Relaxed surfaces of ScNi5 (P6/mmm)

Miller indices refer to the conventional cell with roughly a = 4.7 Å, c = 3.9 Å. A slab's termination, or an adsorbate's site, needn't be the most stable one. Unless it was free, the lattice is the bulk crystal's, which may come from another functional.

A (0001) slab with Ni3Sc2 beyond the crystal's formula (Ni13Sc4, net moment 4 μB), relaxed in r2SCAN:
17
Lattice="4.6987 0 0 -2.3493 4.0692 0 0 0 26.6439" pbc="T T F"
Sc 0 0 8.228
Ni 2.349 0 9.393
Ni -1.175 2.035 9.393
Ni 1.175 2.035 9.393
Ni 2.349 1.356 11.334
Ni 0 2.713 11.334
Sc 0 0 11.57
Ni 2.349 0 13.322
Ni -1.175 2.035 13.322
Ni 1.175 2.035 13.322
Sc 0 0 15.073
Ni 2.349 1.356 15.31
Ni 0 2.713 15.31
Ni 2.349 0 17.251
Ni -1.175 2.035 17.251
Ni 1.175 2.035 17.251
Sc 0 0 18.416

A (0001) slab with NiSc2 beyond the crystal's formula (Ni16Sc5, net moment 3.8 μB), relaxed in r2SCAN:
21
Lattice="4.6987 0 0 -2.3493 4.0692 0 0 0 26.6439" pbc="T T F"
Sc -0.846 1.465 7.065
Ni 1.476 0.055 7.578
Ni 1.564 2.818 7.578
Ni 2.398 1.324 9.314
Ni 0.004 2.654 9.314
Sc -2.323 4.024 9.84
Ni -1.15 1.992 11.368
Ni 1.2 2.007 11.352
Ni 0.011 4.033 11.352
Ni 2.365 1.304 13.322
Ni 0.037 2.673 13.322
Sc -2.323 4.023 13.323
Ni -1.153 1.997 15.276
Ni 1.198 2.012 15.293
Ni 0.008 4.038 15.293
Sc -2.328 4.033 16.805
Ni 2.394 1.333 17.33
Ni -0.002 2.663 17.33
Ni 1.467 0.068 19.065
Ni 1.556 2.833 19.065
Sc -0.856 1.483 19.578

A (0001) slab with Sc2 beyond the crystal's formula (Ni30Sc8, net moment 9.6 μB), relaxed in r2SCAN:
38
Lattice="4.6987 0 0 0 8.1383 0 0 0 26.6439" pbc="T T F"
Ni 0 5.701 7.444
Ni 2.349 6.506 7.444
Sc 0 0.032 8.049
Sc 2.349 4.037 8.049
Ni 2.349 0.01 9.334
Ni 0 4.059 9.334
Ni 1.175 2.035 9.393
Ni 3.524 2.035 9.393
Ni 1.175 6.104 9.455
Ni 3.524 6.104 9.455
Ni 2.349 1.339 11.323
Ni 0 2.73 11.323
Ni 0 5.394 11.368
Ni 2.349 6.813 11.368
Sc 2.349 4.081 11.516
Sc 0 8.127 11.516
Ni 2.349 0 13.322
Ni 1.175 2.035 13.303
Ni 3.524 2.035 13.303
Ni 0 4.069 13.322
Ni 1.175 6.104 13.341
Ni 3.524 6.104 13.341
Sc 0 0.012 15.128
Sc 2.349 4.057 15.128
Ni 2.349 1.325 15.276
Ni 0 2.744 15.276
Ni 0 5.408 15.321
Ni 2.349 6.799 15.321
Ni 1.175 2.035 17.189
Ni 3.524 2.035 17.189
Ni 0 4.079 17.31
Ni 1.175 6.104 17.251
Ni 3.524 6.104 17.251
Ni 2.349 8.129 17.31
Sc 2.349 4.102 18.595
Sc 0 8.106 18.595
Ni 2.349 1.632 19.2
Ni 0 2.437 19.2

A (0001) slab with Ni2Sc beyond the crystal's formula (Ni17Sc4, net moment 5.8 μB), relaxed in r2SCAN:
21
Lattice="4.6987 0 0 -2.3493 4.0692 0 0 0 26.6439" pbc="T T F"
Ni 2.349 1.356 7.423
Ni 0 2.713 7.423
Sc 0 0 7.873
Ni 2.349 0 9.394
Ni -1.175 2.035 9.394
Ni 1.175 2.035 9.394
Ni 2.349 1.356 11.353
Ni 0 2.713 11.353
Sc 0 0 11.455
Ni 2.349 0 13.322
Ni -1.175 2.035 13.322
Ni 1.175 2.035 13.322
Sc 0 0 15.189
Ni 2.349 1.356 15.291
Ni 0 2.713 15.291
Ni 2.349 0 17.25
Ni -1.175 2.035 17.25
Ni 1.175 2.035 17.25
Sc 0 0 18.771
Ni 2.349 1.356 19.221
Ni 0 2.713 19.221
